Relaxed point defects in Cu2GeS3 (Cc)

Each is one defect in a periodic cell, named by the atoms that it adds and removes. Nearby atoms may have rearranged, and its site needn't be the most stable one. Unless it was free, the lattice is the bulk crystal's, which may come from another functional.

One interstitial Cl atom (ClCu16Ge8S24, charge +1), relaxed in HSE06:
49
Lattice="-5.3153 -5.6061 6.089 5.3153 -5.6061 -6.089 7.5296 -5.6061 6.0921" pbc="T T T"
Cu 4.178 -6.584 -3.12
S 3.292 -4.63 -2.354
S 3.247 -8.464 -2.282
S 6.318 -6.347 -2.173
Cu 6.379 -10.238 -0.051
Cu 3.208 -4.635 -0.068
Cu 0.059 -10.257 -0.012
Cu 3.239 -8.416 0.001
Ge 6.504 -6.578 0.122
Ge 0.14 -6.546 0.112
Cu 9.696 -8.444 0.203
S 2.048 -2.737 0.503
S 5.403 -8.352 0.743
S 2.234 -6.514 0.727
S 2.202 -10.285 0.844
S 8.562 -10.298 0.833
S 5.417 -4.697 0.907
Cu 1.169 -2.61 2.642
Cl 3.562 -2.785 2.732
Cu 8.656 -13.992 3.024
Cu 5.612 -11.884 2.958
Cu -0.916 -8.384 3.05
Cu 5.334 -8.348 3.017
Cu 2.157 -6.474 3.007
Ge -1.028 -4.67 3.143
Ge 2.267 -10.192 3.165
Ge 8.715 -10.19 3.155
Ge 5.752 -4.794 3.213
S 7.517 -8.466 3.748
S 1.059 -4.615 3.735
S 4.36 -10.247 3.803
S 1.22 -8.379 3.808
S 7.681 -12.087 3.872
S -2.053 -6.563 3.859
S 4.343 -6.458 3.878
S 5.064 -14.046 4.112
Cu 7.357 -8.458 6.026
Cu 4.274 -10.222 6.086
Cu 1.119 -8.451 6.088
Ge -2.03 -6.555 6.175
Ge 4.385 -6.55 6.211
S 3.299 -12.145 6.786
S 3.291 -8.333 6.841
S 0.088 -6.548 6.79
S 6.489 -6.513 6.786
S 6.612 -13.965 6.853
S 6.442 -10.341 6.912
Cu 3.34 -12.297 9.067
S 2.509 -10.363 9.889

One interstitial Cl atom (ClCu16Ge8S24, atomic moments summing to 0.7 μB), loosely relaxed in HSE06:
49
Lattice="-5.3153 -5.6061 6.089 5.3153 -5.6061 -6.089 7.5296 -5.6061 6.0921" pbc="T T T"
Cu 4.209 -6.577 -3.101
S 3.272 -4.627 -2.407
S 3.279 -8.453 -2.27
S 6.38 -6.41 -2.27
Cu 3.226 -4.669 -0.135
Cu 6.361 -10.231 -0.046
Cu 3.235 -8.427 0.015
Ge 6.453 -6.533 0.047
Cu 0.033 -10.272 0.094
Ge 0.121 -6.554 0.109
Cu 9.614 -8.419 0.277
S 2.086 -2.77 0.47
S 5.39 -4.676 0.627
S 5.403 -8.332 0.736
S 2.22 -6.508 0.708
S 2.218 -10.31 0.843
S 8.538 -10.327 0.839
Cu 1.268 -2.688 2.597
Cl 3.639 -2.837 2.763
Cu 5.598 -11.901 2.982
Cu -0.922 -8.378 3.049
Cu 5.323 -8.288 3.023
Cu 2.205 -6.472 2.999
Cu 8.664 -14.002 3.077
Ge 2.287 -10.207 3.149
Ge 8.693 -10.185 3.139
Ge -1.025 -4.667 3.145
Ge 5.807 -4.727 3.199
S 1.231 -8.385 3.734
S 1.065 -4.644 3.732
S 4.373 -10.218 3.801
S 7.508 -8.459 3.755
S 7.683 -12.084 3.881
S -2.053 -6.561 3.85
S 4.32 -6.448 3.966
S 5.047 -13.967 4.232
Cu 7.376 -8.458 6.037
Cu 1.145 -8.42 6.014
Cu 4.26 -10.227 6.088
Ge -2.019 -6.577 6.167
Ge 4.353 -6.603 6.219
S 6.565 -13.956 6.849
S 3.225 -12.105 6.819
S 0.091 -6.555 6.794
S 6.46 -6.542 6.812
S 6.44 -10.342 6.913
S 3.255 -8.366 6.903
Cu 3.297 -12.25 9.106
S 2.571 -10.333 10.032

One interstitial Cl atom (ClCu16Ge8S24, charge -1), loosely relaxed in HSE06:
49
Lattice="-5.3153 -5.6061 6.089 5.3153 -5.6061 -6.089 7.5296 -5.6061 6.0921" pbc="T T T"
Cu 7.618 -8.16 -3.095
Cu 4.224 -6.671 -3.06
S 3.233 -4.756 -2.287
S 3.316 -8.568 -2.211
S 6.387 -6.463 -2.235
Cu 6.78 -9.987 -0.203
Cu 3.191 -4.695 -0.006
Cu 3.218 -8.483 0.06
Ge 6.463 -6.615 0.087
Cu 0.023 -2.965 0.1
Cu 9.618 -8.518 0.326
Ge 0.131 -6.582 0.277
S 5.44 -8.409 0.743
S 2.055 -10.314 0.822
S 2.254 -6.591 0.82
S 5.368 -4.78 0.78
S 2.238 -2.768 0.757
S 8.63 -10.463 0.959
Cu 5.394 -8.312 3.015
Cu 8.706 -14.045 3.088
Ge 2.186 -10.208 3.132
Cu -1.143 -8.402 3.121
Cu 2.239 -6.558 3.127
Ge 5.426 -4.433 3.115
Ge 8.643 -10.342 3.268
Ge -0.863 -4.858 3.63
S 1.351 -4.515 3.579
Cu 5.314 -12.164 3.723
S 4.306 -10.203 3.714
S -2.469 -6.594 3.657
S 1.094 -8.414 3.798
S 7.507 -8.569 3.88
S 4.409 -6.447 3.888
S 4.221 -14.118 4.147
S 7.609 -12.21 4.061
S -0.227 -5.917 5.594
Ge -2.269 -6.571 5.941
Cu 7.432 -15.861 6.046
Cu 4.474 -10.383 6.024
Cu 1.458 -8.744 5.967
Ge 4.497 -6.659 6.187
S 3.238 -12.155 6.779
S 6.578 -6.596 6.831
S 6.532 -13.992 6.929
S 3.516 -8.482 6.865
S 6.54 -10.409 7.087
Cl 0.448 -7.577 7.75
Cu 2.918 -12.231 9.027
S 2.187 -10.248 9.842
